Relaxed point defects in PAsB2 (Pca21)

Each is one defect in a periodic cell, named by the atoms that it adds and removes. Nearby atoms may have rearranged, and its site needn't be the most stable one. Unless it was free, the lattice is the bulk crystal's, which may come from another functional.

One interstitial As atom (As33B64P32, charge +1), loosely relaxed in r2SCAN:
129
Lattice="0 6.5695 -10.8091 0 6.5695 10.8091 11.3694 6.5695 0" pbc="T T T"
B 7.998 12.256 -8.831
B 2.418 9.085 -8.73
B 5.263 10.616 -8.729
As 1.286 7.462 -8.059
P 4.295 9.03 -8.1
P 7.111 10.674 -8.102
As 9.927 12.312 -8.108
B 4.244 8.979 -6.141
B 7.076 10.738 -6.142
B 1.451 7.33 -6.022
B 9.993 12.375 -6.048
P 0.483 5.746 -5.41
P 3.329 7.4 -5.427
As 0.461 9.034 -5.412
As 6.166 9.034 -5.405
As 3.32 10.682 -5.394
As 8.999 10.678 -5.412
P 6.177 12.321 -5.403
P 9.022 13.957 -5.426
B 9.064 14.015 -3.45
B 0.527 5.684 -3.428
B 6.21 5.692 -3.421
B 3.365 7.456 -3.432
B 9.048 7.457 -3.415
B 6.204 12.263 -3.409
B 0.423 2.539 -3.329
B 3.283 4.047 -3.33
B 0.424 9.084 -3.347
B 6.123 9.105 -3.323
B 3.275 10.618 -3.297
B 8.963 10.622 -3.337
P 1.43 4.103 -2.706
As 4.271 5.749 -2.7
As 1.43 7.394 -2.702
As 7.11 7.402 -2.693
P 4.271 9.041 -2.7
P 9.941 9.049 -2.704
P 1.4 10.651 -2.736
P 7.119 10.677 -2.703
As 9.965 12.311 -2.701
As 7.145 13.972 -2.717
P 9.949 15.597 -2.716
As 4.263 12.327 -2.639
B 1.473 4.156 -0.751
B 9.938 9.015 -0.753
B 1.339 10.596 -0.812
B 9.972 15.505 -0.766
B 4.309 8.988 -0.743
B 7.199 10.732 -0.749
B 7.231 13.941 -0.671
B 4.223 5.816 -0.637
B 1.395 7.328 -0.635
B 7.055 7.343 -0.632
B 4.553 12.401 -0.595
B 9.947 12.368 -0.636
As 2.396 2.446 -0.008
As 5.227 4.121 -0.003
P 2.364 5.741 -0.01
P 8.017 5.755 -0.007
P 5.194 7.396 -0.007
P 10.773 7.459 -0.013
As 2.385 9.032 0
As 8.058 9.043 -0.003
As 5.323 10.638 0.004
As 10.924 10.67 -0.005
P 1.529 12.226 0.04
P 8.101 12.318 -0.012
P 5.458 14.041 -0.048
P 10.902 13.956 -0.009
As 8.111 15.627 -0.004
As 10.802 17.177 -0.005
As 3.365 13.063 0.894
B 1.666 12.254 1.878
B 2.34 5.684 1.979
B 5.173 7.45 1.981
B 10.762 7.499 1.979
B 8.059 12.256 1.977
B 10.871 14.023 1.982
B 5.358 14.088 1.987
B 2.429 9.104 2.075
B 8.107 9.098 2.077
B 5.358 10.544 2.073
B 10.958 10.607 2.079
B 8.139 15.688 2.079
B 10.897 17.14 2.088
P 1.438 4.103 2.712
As 4.27 5.745 2.716
As 1.439 7.394 2.713
As 7.107 7.399 2.71
P 4.28 9.032 2.711
P 9.921 9.064 2.711
P 1.363 10.61 2.74
P 7.17 10.66 2.712
As 4.576 12.285 2.742
As 9.982 12.309 2.713
As 7.226 13.992 2.732
P 9.949 15.591 2.72
B 1.397 4.166 4.673
B 4.241 8.972 4.671
B 9.91 8.978 4.662
B 1.38 10.73 4.683
B 7.09 10.736 4.668
B 9.918 15.541 4.674
B 4.316 5.811 4.782
B 1.478 7.332 4.781
B 7.157 7.33 4.771
B 4.312 12.384 4.784
B 10.005 12.378 4.776
B 7.181 13.908 4.786
P 0.495 5.749 5.398
P 3.34 7.389 5.415
As 0.466 9.028 5.41
As 6.167 9.035 5.399
As 3.313 10.673 5.391
As 9.005 10.679 5.409
P 6.195 12.323 5.4
P 9.032 13.959 5.415
B 0.508 5.685 7.381
B 3.361 7.459 7.415
B 6.132 9.099 7.48
B 8.962 10.612 7.487
As 1.401 7.405 8.093
P 4.283 9.044 8.108
P 7.112 10.676 8.108
As 9.943 12.315 8.118
B 1.221 7.409 10.124
B 4.356 8.975 10.061
B 7.146 10.738 10.067
B 9.868 12.386 10.179

One interstitial As atom (As33B64P32, charge +3), loosely relaxed in r2SCAN:
129
Lattice="0 6.5695 -10.8091 0 6.5695 10.8091 11.3694 6.5695 0" pbc="T T T"
B 10.842 14.019 -8.853
B 8.019 12.263 -8.845
B 2.401 9.099 -8.748
B 5.257 10.619 -8.733
As 1.405 7.394 -8.141
P 4.255 9.042 -8.14
P 7.117 10.687 -8.14
As 9.951 12.312 -8.117
B 4.199 9.006 -6.186
B 7.124 10.825 -6.197
B 1.386 7.328 -6.088
B 9.992 12.381 -6.057
P 3.228 7.39 -5.509
As 6.207 9.136 -5.533
P 0.472 5.74 -5.431
As 0.454 9.039 -5.425
As 3.294 10.7 -5.426
As 9.015 10.684 -5.425
P 6.171 12.342 -5.426
P 9.017 13.958 -5.425
As 5.233 7.374 -4.104
B 9.112 7.454 -3.463
B 3.232 3.977 -3.362
B 0.51 5.675 -3.445
B 3.26 7.475 -3.41
B 3.238 10.668 -3.352
B 6.197 12.266 -3.443
B 9.045 14.021 -3.44
B 0.43 2.521 -3.346
B 0.425 9.105 -3.342
B 6.132 9.184 -3.314
B 8.971 10.614 -3.344
P 1.399 4.089 -2.709
As 1.347 7.388 -2.671
P 9.965 9.045 -2.71
P 1.401 10.683 -2.706
P 7.141 10.722 -2.686
As 4.266 12.336 -2.701
As 9.946 12.318 -2.7
As 7.116 13.96 -2.7
P 9.948 15.597 -2.706
As 4.194 5.609 -2.61
As 7.254 7.385 -2.614
P 4.202 9.153 -2.631
B 1.451 4.161 -0.75
B 9.988 8.971 -0.755
B 4.293 8.983 -0.7
B 1.451 10.738 -0.749
B 7.143 10.739 -0.733
B 9.985 15.542 -0.748
B 4.212 5.803 -0.578
B 1.371 7.329 -0.619
B 7.064 7.327 -0.583
B 4.212 12.382 -0.641
B 9.905 12.376 -0.64
B 7.059 13.899 -0.639
As 2.368 2.461 -0.019
As 5.222 4.088 0
P 2.337 5.742 0.001
P 8.053 5.737 -0.01
P 5.194 7.392 -0.002
P 10.881 7.388 -0.026
As 2.36 9.037 0
As 8.073 9.04 -0.009
As 5.22 10.693 -0.002
As 10.901 10.675 -0.014
P 2.349 12.319 -0.022
P 8.045 12.322 -0.013
P 5.196 13.958 -0.017
P 10.874 13.958 -0.009
As 8.065 15.592 -0.008
As 10.901 17.244 -0.014
B 2.321 5.686 1.982
B 5.169 7.452 1.981
B 8.018 12.248 1.969
B 2.316 12.252 1.963
B 5.165 14.023 1.97
B 10.851 14.019 1.974
B 2.408 9.095 2.078
B 8.103 9.086 2.064
B 5.258 10.604 2.076
B 10.938 10.608 2.066
B 8.103 15.669 2.072
B 10.937 17.18 2.065
P 1.416 4.102 2.692
As 4.259 5.746 2.699
As 1.416 7.395 2.701
As 7.109 7.393 2.696
P 4.261 9.034 2.694
P 9.952 9.033 2.687
P 1.416 10.67 2.69
P 7.117 10.656 2.67
As 4.256 12.31 2.674
As 9.95 12.308 2.694
As 7.109 13.962 2.674
P 9.952 15.605 2.69
B 1.376 4.165 4.648
B 4.231 8.961 4.65
B 9.913 8.965 4.645
B 1.371 10.731 4.645
B 7.115 10.66 4.614
B 9.92 15.547 4.645
B 4.286 12.335 4.74
B 7.187 13.887 4.738
B 4.311 5.816 4.757
B 1.463 7.327 4.758
B 7.16 7.334 4.756
B 9.998 12.366 4.752
P 6.222 12.219 5.299
P 0.486 5.748 5.383
P 3.322 7.387 5.383
As 0.467 9.027 5.384
As 6.151 9.013 5.385
As 3.288 10.647 5.378
As 9.011 10.663 5.386
P 9.04 13.956 5.372
B 0.515 5.691 7.364
B 3.347 7.45 7.366
B 6.252 12.159 7.379
B 6.11 9.079 7.468
B 8.971 10.604 7.466
As 1.417 7.393 8.101
P 4.264 9.01 8.104
P 7.139 10.608 8.132
As 9.963 12.299 8.106
B 4.292 8.967 10.062
B 7.144 10.726 10.08
B 1.373 7.331 10.161
B 9.907 12.377 10.164

One interstitial As atom (As33B64P32, charge -1), loosely relaxed in r2SCAN:
129
Lattice="0 6.5695 -10.8091 0 6.5695 10.8091 11.3694 6.5695 0" pbc="T T T"
B 2.437 9.087 -8.766
B 8.014 12.24 -8.834
B 10.858 14.011 -8.843
B 5.261 10.582 -8.748
As 1.443 7.381 -8.148
P 4.301 9.013 -8.064
P 7.119 10.65 -8.117
As 9.953 12.304 -8.11
B 1.48 7.324 -6.076
B 4.236 8.974 -6.126
B 7.077 10.723 -6.148
B 9.99 12.378 -6.047
P 0.485 5.757 -5.44
P 3.339 7.383 -5.424
As 0.477 9.02 -5.438
As 6.173 9.022 -5.382
As 3.305 10.661 -5.427
As 9.002 10.672 -5.407
P 6.177 12.311 -5.412
P 9.009 13.957 -5.412
B 0.494 5.703 -3.456
B 3.232 4.085 -3.405
B 6.2 5.674 -3.405
B 3.361 7.447 -3.437
B 9.073 7.45 -3.375
B 0.425 9.085 -3.362
B 3.246 10.583 -3.376
B 6.191 12.252 -3.417
B 9.012 14.026 -3.418
B 0.423 2.54 -3.328
B 6.117 9.099 -3.304
B 8.951 10.615 -3.321
As 4.227 12.271 -2.782
P 1.39 4.135 -2.726
As 4.256 5.74 -2.701
As 1.423 7.394 -2.709
As 7.113 7.389 -2.681
P 4.258 9.033 -2.707
P 9.948 9.046 -2.682
P 1.403 10.652 -2.723
P 7.103 10.679 -2.686
As 9.933 12.322 -2.695
P 9.957 15.6 -2.71
As 7.074 13.968 -2.64
B 1.344 4.256 -0.773
B 1.383 10.692 -0.767
B 4.05 12.171 -0.799
B 10.079 15.559 -0.761
B 4.301 8.969 -0.743
B 9.964 8.987 -0.731
B 7.143 10.754 -0.726
B 4.216 5.789 -0.64
B 1.391 7.33 -0.638
B 7.047 7.323 -0.625
B 9.915 12.374 -0.625
B 7.313 13.895 -0.583
P 2.251 12.228 -0.062
As 2.177 2.585 -0.05
As 5.183 4.031 -0.028
P 8.014 5.729 -0.008
P 2.352 5.753 -0.021
P 5.18 7.374 -0.02
P 10.837 7.379 -0.019
As 2.37 9.036 -0.016
As 8.042 9.032 -0.001
As 5.212 10.688 -0.019
As 10.864 10.705 -0.004
P 8.109 12.296 0.029
As 4.126 13.964 -0.048
P 10.907 13.958 -0.012
As 8.23 15.633 -0.009
As 10.899 17.236 -0.006
P 6.011 14.532 0.581
B 2.359 12.242 1.928
B 2.336 5.676 1.966
B 5.171 7.441 1.969
B 8.067 12.231 2.021
B 10.875 14.017 1.98
B 2.424 9.095 2.069
B 8.106 9.084 2.081
B 5.276 10.606 2.066
B 10.962 10.601 2.076
B 8.162 15.656 2.105
B 10.965 17.177 2.076
B 5.391 14.005 2.281
P 1.443 4.089 2.696
As 4.274 5.723 2.694
As 1.438 7.387 2.698
As 7.109 7.382 2.703
P 4.278 9.033 2.689
P 9.96 9.025 2.697
P 1.443 10.677 2.689
P 7.125 10.658 2.711
As 4.314 12.312 2.702
As 9.991 12.298 2.727
P 9.997 15.606 2.727
As 7.273 13.931 2.909
B 1.391 4.158 4.646
B 1.387 10.745 4.639
B 4.228 8.977 4.65
B 9.919 8.965 4.656
B 7.079 10.723 4.673
B 9.942 15.539 4.688
B 4.311 5.798 4.759
B 1.468 7.325 4.757
B 7.149 7.324 4.768
B 4.33 12.376 4.762
B 10.016 12.37 4.791
B 7.244 13.884 4.911
P 0.502 5.737 5.395
P 3.326 7.383 5.367
As 0.488 9.039 5.401
As 6.149 9.022 5.408
As 3.301 10.701 5.359
As 9.004 10.668 5.402
P 6.194 12.307 5.424
P 9.078 13.955 5.474
B 3.332 7.449 7.342
B 0.511 5.676 7.376
B 6.081 9.098 7.501
B 8.953 10.602 7.485
P 4.184 9.087 8.001
As 1.401 7.396 8.097
P 7.101 10.657 8.119
As 9.949 12.298 8.128
B 3.977 9.168 9.863
B 1.306 7.321 10.149
B 7.144 10.697 10.073
B 9.876 12.357 10.183

One interstitial As atom (As33B64P32, charge -3), loosely relaxed in r2SCAN:
129
Lattice="0 6.5695 -10.8091 0 6.5695 10.8091 11.3694 6.5695 0" pbc="T T T"
B 8.017 12.246 -8.834
B 2.421 9.097 -8.742
B 5.264 10.703 -8.732
As 1.263 7.439 -8.139
P 4.319 9.158 -8.137
P 7.111 10.679 -8.124
As 9.942 12.307 -8.125
B 4.257 8.967 -6.19
B 7.083 10.738 -6.168
B 1.478 7.302 -6.076
B 10.001 12.375 -6.06
P 3.363 7.366 -5.461
P 0.495 5.742 -5.426
As 0.483 9.014 -5.447
As 6.163 9.034 -5.424
As 3.319 10.66 -5.436
As 8.999 10.68 -5.426
P 6.184 12.316 -5.439
P 9.026 13.956 -5.442
B 3.373 7.458 -3.451
B 6.196 12.256 -3.475
B 9.058 14.027 -3.463
B 0.424 2.535 -3.352
B 0.527 5.679 -3.436
B 6.247 5.685 -3.382
B 9.047 7.459 -3.432
B 0.432 9.091 -3.374
B 3.283 10.625 -3.364
B 3.262 4.01 -3.266
B 6.117 9.106 -3.337
B 8.951 10.615 -3.339
P 1.418 10.657 -2.762
P 1.416 4.093 -2.683
As 4.273 5.74 -2.701
As 1.432 7.395 -2.719
As 7.117 7.409 -2.68
P 9.946 9.045 -2.715
P 4.266 9.053 -2.712
P 7.095 10.689 -2.713
As 4.287 12.303 -2.67
As 9.954 12.315 -2.712
As 7.13 13.959 -2.742
P 9.96 15.601 -2.72
B 9.957 8.98 -0.755
B 1.38 10.705 -0.831
B 9.982 15.549 -0.759
B 1.457 4.148 -0.731
B 4.298 9.014 -0.741
B 7.107 10.766 -0.745
B 7.126 13.938 -0.701
B 4.224 5.83 -0.643
B 1.38 7.334 -0.649
B 7.06 7.349 -0.621
B 9.906 12.38 -0.642
B 4.136 12.485 -0.174
P 2.142 12.29 -0.098
P 5.331 14.091 -0.069
As 2.401 2.429 -0.007
As 5.224 4.135 -0.005
P 2.356 5.748 -0.02
P 8.042 5.755 -0.007
P 5.19 7.411 -0.012
P 10.851 7.408 -0.012
As 2.365 9.052 -0.03
As 8.042 9.066 -0.007
As 10.899 10.671 -0.01
P 8.039 12.334 -0.024
P 10.883 13.967 -0.024
As 8.085 15.606 -0.011
As 10.887 17.233 -0.014
As 5.199 10.72 0.073
B 1.744 12.307 1.737
As 3.753 13.186 1.749
B 5.376 14.386 1.833
B 2.32 5.7 1.964
B 5.174 7.406 1.968
B 10.74 7.492 1.962
B 8 12.257 1.967
B 10.848 14.032 1.966
B 2.437 9.114 2.056
B 8.104 9.11 2.077
B 5.388 10.416 2.112
B 10.927 10.615 2.066
B 8.109 15.655 2.075
B 10.939 17.154 2.075
P 1.416 4.111 2.678
As 4.256 5.764 2.699
As 1.421 7.416 2.685
As 7.113 7.39 2.687
P 4.299 8.941 2.693
P 9.913 9.05 2.688
P 1.426 10.696 2.68
P 7.15 10.652 2.718
As 9.941 12.322 2.689
As 7.105 13.966 2.701
P 9.936 15.613 2.69
As 4.148 11.57 3.171
B 1.392 4.166 4.634
B 9.923 8.969 4.643
B 9.92 15.543 4.648
B 7.163 7.327 4.746
B 4.236 8.939 4.676
B 1.402 10.742 4.655
B 7.106 10.733 4.68
B 4.312 5.803 4.757
B 1.474 7.336 4.753
B 9.997 12.382 4.756
B 7.162 13.897 4.77
B 4.399 12.32 4.985
P 0.492 5.751 5.373
P 3.336 7.373 5.405
As 0.47 9.046 5.377
As 6.165 9.028 5.394
As 9.02 10.669 5.403
P 9.022 13.967 5.388
As 3.3 10.633 5.505
P 6.235 12.312 5.465
B 0.517 5.69 7.355
B 3.371 7.432 7.38
B 6.125 9.103 7.476
B 8.972 10.611 7.483
As 1.419 7.41 8.076
P 4.269 9.027 8.108
P 7.127 10.666 8.128
As 9.955 12.317 8.107
B 4.331 9.005 10.036
B 1.322 7.352 10.116
B 7.153 10.74 10.08
B 9.897 12.385 10.173

One interstitial As atom (As33B64P32, charge +2, atomic moments summing to 0.6 μB), loosely relaxed in r2SCAN:
129
Lattice="0 6.5695 -10.8091 0 6.5695 10.8091 11.3694 6.5695 0" pbc="T T T"
B 10.847 14.017 -8.852
B 8.019 12.256 -8.842
B 2.404 9.096 -8.749
B 5.257 10.613 -8.734
As 1.41 7.392 -8.132
P 4.255 9.038 -8.134
P 7.115 10.68 -8.133
As 9.95 12.311 -8.114
B 4.208 8.994 -6.183
B 7.114 10.804 -6.186
B 1.416 7.329 -6.077
B 9.994 12.378 -6.053
P 3.263 7.385 -5.484
As 6.195 9.107 -5.532
P 0.478 5.744 -5.429
As 0.46 9.033 -5.425
As 3.299 10.691 -5.415
As 9.011 10.681 -5.424
P 6.171 12.334 -5.429
P 9.016 13.956 -5.428
As 5.294 7.357 -4.002
B 9.127 7.451 -3.462
B 3.234 3.983 -3.361
B 0.503 5.677 -3.444
B 3.254 7.513 -3.389
B 6.195 12.272 -3.444
B 9.042 14.021 -3.441
B 0.433 2.526 -3.346
B 0.412 9.113 -3.341
B 6.083 9.202 -3.278
B 8.969 10.614 -3.344
B 3.221 10.687 -3.33
P 1.401 4.094 -2.711
As 1.336 7.395 -2.68
P 9.97 9.046 -2.714
P 1.39 10.691 -2.704
P 7.137 10.724 -2.696
As 4.264 12.344 -2.702
As 9.945 12.314 -2.707
As 7.11 13.965 -2.706
P 9.942 15.602 -2.709
As 4.159 5.638 -2.615
As 7.284 7.412 -2.604
P 4.165 9.174 -2.618
B 1.45 4.163 -0.752
B 9.99 8.971 -0.758
B 4.274 9 -0.7
B 1.443 10.74 -0.747
B 7.144 10.74 -0.742
B 9.982 15.542 -0.749
B 4.21 5.802 -0.585
B 1.362 7.331 -0.625
B 7.064 7.321 -0.586
B 4.213 12.385 -0.641
B 9.904 12.377 -0.645
B 7.059 13.899 -0.643
As 2.368 2.462 -0.02
As 5.221 4.093 0
P 2.335 5.745 -0.001
P 8.05 5.736 -0.006
P 5.187 7.398 -0.017
P 10.881 7.387 -0.026
As 2.351 9.037 0.005
As 8.074 9.037 -0.016
As 5.22 10.694 -0.006
As 10.9 10.675 -0.015
P 2.349 12.319 -0.022
P 8.045 12.32 -0.02
P 5.196 13.96 -0.017
P 10.872 13.958 -0.008
As 8.064 15.592 -0.007
As 10.895 17.245 -0.011
B 2.32 5.684 1.98
B 5.168 7.451 1.971
B 8.021 12.241 1.958
B 2.32 12.251 1.963
B 5.168 14.018 1.971
B 10.849 14.018 1.975
B 2.404 9.095 2.08
B 8.108 9.08 2.053
B 5.263 10.603 2.067
B 10.94 10.606 2.065
B 8.102 15.664 2.072
B 10.937 17.179 2.068
P 1.418 4.099 2.693
As 4.26 5.744 2.696
As 1.415 7.393 2.702
As 7.108 7.39 2.691
P 4.261 9.033 2.69
P 9.954 9.029 2.687
P 7.123 10.646 2.657
P 1.416 10.672 2.693
As 4.259 12.302 2.678
As 9.951 12.305 2.693
As 7.117 13.953 2.672
P 9.951 15.604 2.693
B 4.232 8.961 4.647
B 9.918 8.964 4.646
B 1.375 10.732 4.649
B 7.117 10.661 4.591
B 9.919 15.543 4.647
B 1.382 4.163 4.651
B 4.301 12.334 4.739
B 7.188 13.874 4.728
B 4.308 5.81 4.757
B 1.464 7.326 4.76
B 7.156 7.329 4.753
B 10 12.364 4.753
P 6.229 12.209 5.291
P 0.488 5.746 5.383
P 3.327 7.386 5.381
As 0.468 9.028 5.384
As 6.155 9.015 5.377
As 3.295 10.652 5.375
As 9.008 10.66 5.379
P 9.038 13.952 5.371
B 6.268 12.131 7.329
B 0.511 5.692 7.366
B 3.351 7.456 7.365
B 6.109 9.084 7.463
B 8.965 10.606 7.464
As 1.419 7.396 8.099
P 4.262 9.018 8.1
P 7.135 10.614 8.132
As 9.965 12.299 8.102
B 4.293 8.971 10.06
B 7.143 10.726 10.08
B 1.373 7.331 10.16
B 9.904 12.377 10.163

One interstitial As atom (As33B64P32, charge -2, atomic moments summing to 0.5 μB), loosely relaxed in r2SCAN:
129
Lattice="0 6.5695 -10.8091 0 6.5695 10.8091 11.3694 6.5695 0" pbc="T T T"
B 8.022 12.251 -8.835
B 2.41 9.116 -8.741
B 5.256 10.705 -8.734
As 1.279 7.452 -8.128
P 4.305 9.162 -8.128
P 7.108 10.682 -8.121
As 9.948 12.311 -8.122
B 4.252 8.971 -6.182
B 7.079 10.738 -6.164
B 1.473 7.309 -6.071
B 10 12.376 -6.058
P 3.359 7.368 -5.457
P 0.492 5.742 -5.423
As 0.48 9.019 -5.443
As 6.161 9.034 -5.421
As 3.316 10.664 -5.428
As 8.998 10.68 -5.424
P 6.18 12.316 -5.434
P 9.025 13.957 -5.441
B 6.196 12.258 -3.463
B 9.058 14.026 -3.463
B 0.524 5.681 -3.434
B 6.239 5.685 -3.386
B 3.368 7.458 -3.45
B 9.044 7.459 -3.431
B 0.431 9.09 -3.371
B 3.278 10.623 -3.354
B 0.421 2.534 -3.347
B 3.259 4.012 -3.265
B 6.115 9.106 -3.335
B 8.95 10.617 -3.338
P 1.413 10.657 -2.759
P 1.413 4.095 -2.684
As 4.268 5.741 -2.702
As 1.429 7.395 -2.718
As 7.113 7.409 -2.684
P 4.264 9.049 -2.711
P 9.944 9.045 -2.713
P 7.096 10.687 -2.712
As 4.281 12.304 -2.66
As 9.952 12.316 -2.712
As 7.131 13.963 -2.747
P 9.958 15.602 -2.72
B 9.957 8.986 -0.754
B 1.378 10.701 -0.828
B 9.983 15.548 -0.758
B 1.453 4.154 -0.731
B 1.378 7.335 -0.65
B 4.298 9.007 -0.743
B 7.115 10.76 -0.747
B 7.139 13.942 -0.708
B 4.219 5.833 -0.646
B 7.059 7.35 -0.626
B 9.907 12.382 -0.644
B 4.165 12.465 -0.221
P 2.157 12.285 -0.111
P 5.344 14.104 -0.089
As 2.394 2.438 -0.012
As 5.219 4.144 -0.011
P 2.355 5.752 -0.02
P 8.042 5.759 -0.011
P 5.19 7.408 -0.014
P 10.85 7.416 -0.017
As 2.365 9.049 -0.03
As 8.045 9.063 -0.008
As 10.897 10.676 -0.01
P 8.042 12.333 -0.026
P 10.884 13.967 -0.023
As 8.087 15.613 -0.014
As 10.882 17.233 -0.018
As 5.214 10.699 0.065
As 3.81 13.146 1.718
B 1.814 12.322 1.766
B 5.358 14.386 1.837
B 2.32 5.703 1.964
B 5.176 7.396 1.966
B 10.757 7.501 1.965
B 7.999 12.257 1.965
B 10.848 14.033 1.967
B 2.437 9.108 2.056
B 8.109 9.106 2.076
B 5.396 10.396 2.106
B 10.924 10.621 2.067
B 8.106 15.658 2.074
B 10.938 17.157 2.074
P 1.41 4.121 2.682
As 4.253 5.763 2.701
As 1.419 7.416 2.689
As 7.115 7.389 2.69
P 4.301 8.927 2.693
P 9.917 9.055 2.69
P 7.156 10.647 2.717
P 1.43 10.691 2.688
As 9.938 12.326 2.692
As 7.106 13.965 2.705
P 9.938 15.613 2.691
As 4.144 11.535 3.166
B 1.39 4.169 4.64
B 9.922 8.971 4.643
B 9.916 15.544 4.65
B 7.161 7.326 4.749
B 4.236 8.935 4.676
B 1.397 10.739 4.661
B 7.104 10.731 4.678
B 4.31 5.802 4.759
B 1.472 7.335 4.756
B 9.994 12.383 4.758
B 7.157 13.898 4.772
B 4.387 12.321 4.969
P 0.488 5.752 5.375
P 3.333 7.371 5.407
As 0.467 9.042 5.381
As 6.164 9.027 5.393
As 9.017 10.67 5.403
P 9.018 13.966 5.389
As 3.295 10.627 5.508
P 6.23 12.312 5.458
B 0.514 5.689 7.357
B 3.368 7.433 7.386
B 6.123 9.103 7.473
B 8.969 10.612 7.483
As 1.415 7.407 8.078
P 4.268 9.03 8.105
P 7.123 10.668 8.123
As 9.952 12.319 8.105
B 4.329 9.012 10.032
B 1.323 7.35 10.12
B 7.15 10.743 10.076
B 9.898 12.387 10.17

One interstitial B atom (As32B65P32, charge +1), loosely relaxed in r2SCAN:
129
Lattice="0 6.5695 -10.8091 0 6.5695 10.8091 11.3694 6.5695 0" pbc="T T T"
B 8.035 12.272 -8.832
B 2.492 9.154 -8.672
B 5.285 10.628 -8.724
As 1.582 7.346 -8.198
P 4.327 9.053 -8.083
P 7.134 10.689 -8.103
As 9.985 12.33 -8.097
B 1.446 7.328 -6.069
B 4.248 8.977 -6.135
B 7.077 10.745 -6.147
B 9.999 12.392 -6.039
P 0.488 5.746 -5.421
P 3.332 7.388 -5.438
As 0.464 9.036 -5.428
As 6.165 9.039 -5.402
As 3.318 10.676 -5.407
As 8.997 10.691 -5.418
P 6.18 12.327 -5.418
P 9.017 13.972 -5.414
B 0.514 5.693 -3.431
B 6.198 5.69 -3.417
B 3.348 7.45 -3.437
B 9.033 7.464 -3.424
B 6.209 12.265 -3.438
B 9.042 14.037 -3.425
B 0.421 2.522 -3.272
B 3.265 4.037 -3.314
B 0.431 9.093 -3.336
B 6.116 9.104 -3.323
B 3.282 10.608 -3.328
B 8.949 10.637 -3.342
P 1.411 4.11 -2.696
As 4.257 5.741 -2.698
As 1.419 7.396 -2.699
As 7.099 7.401 -2.692
P 4.264 9.029 -2.706
P 9.917 9.063 -2.71
P 1.431 10.661 -2.704
P 7.101 10.685 -2.707
As 4.286 12.299 -2.698
As 9.945 12.33 -2.7
As 7.107 13.972 -2.694
P 9.95 15.618 -2.703
B 9.838 9.096 -0.77
B 7.119 10.768 -0.752
B 1.415 4.209 -0.744
B 4.299 8.958 -0.744
B 1.485 10.7 -0.748
B 9.993 15.574 -0.74
B 4.199 5.801 -0.634
B 1.367 7.335 -0.635
B 7.043 7.338 -0.633
B 4.321 12.314 -0.643
B 9.887 12.412 -0.634
B 1.598 13.665 -0.577
B 7.069 13.921 -0.63
As 5.185 4.089 0.004
P 7.993 5.731 -0.011
P 2.339 5.763 0
P 5.186 7.376 -0.007
P 10.418 7.477 0.009
As 2.379 9.006 0.002
As 7.971 9.095 -0.007
As 5.251 10.644 -0.002
As 10.865 10.714 -0.002
P 2.54 12.165 0.014
P 8.03 12.335 -0.004
P 5.209 13.937 0.003
P 10.879 13.983 -0.006
As 8.067 15.617 0
As 10.928 17.281 -0.003
As 2.338 2.571 0.073
B 0.753 1.157 0.64
B 10.714 7.533 1.889
B 2.33 5.689 1.988
B 5.176 7.446 1.981
B 2.446 12.16 1.984
B 8.019 12.265 1.985
B 5.193 14.019 1.99
B 10.866 14.04 1.983
B 2.429 9.077 2.088
B 8.082 9.125 2.077
B 5.285 10.592 2.081
B 10.944 10.637 2.08
B 8.117 15.681 2.085
B 10.974 17.199 2.078
P 1.424 4.117 2.73
As 4.269 5.746 2.715
As 1.428 7.392 2.725
As 7.116 7.406 2.707
P 4.279 9.026 2.714
P 9.928 9.09 2.704
P 1.452 10.648 2.72
P 7.114 10.684 2.717
As 4.333 12.287 2.732
As 9.955 12.337 2.716
As 7.127 13.975 2.717
P 9.97 15.625 2.71
B 1.389 4.176 4.681
B 4.233 8.968 4.676
B 9.908 8.987 4.66
B 1.395 10.725 4.679
B 7.071 10.741 4.674
B 9.925 15.554 4.674
B 4.314 5.81 4.777
B 1.471 7.33 4.79
B 7.157 7.339 4.769
B 4.324 12.37 4.784
B 9.998 12.387 4.783
B 7.159 13.906 4.778
P 0.491 5.755 5.418
P 3.331 7.385 5.411
As 0.474 9.025 5.433
As 6.154 9.034 5.407
As 3.316 10.673 5.411
As 8.991 10.685 5.403
P 6.181 12.325 5.411
P 9.019 13.971 5.4
B 0.515 5.678 7.409
B 3.353 7.435 7.403
B 6.105 9.096 7.493
B 8.947 10.614 7.48
P 4.245 9.023 8.118
P 7.093 10.672 8.111
As 9.934 12.314 8.096
As 1.426 7.374 8.181
B 4.285 8.928 10.073
B 7.104 10.719 10.069
B 9.839 12.346 10.139
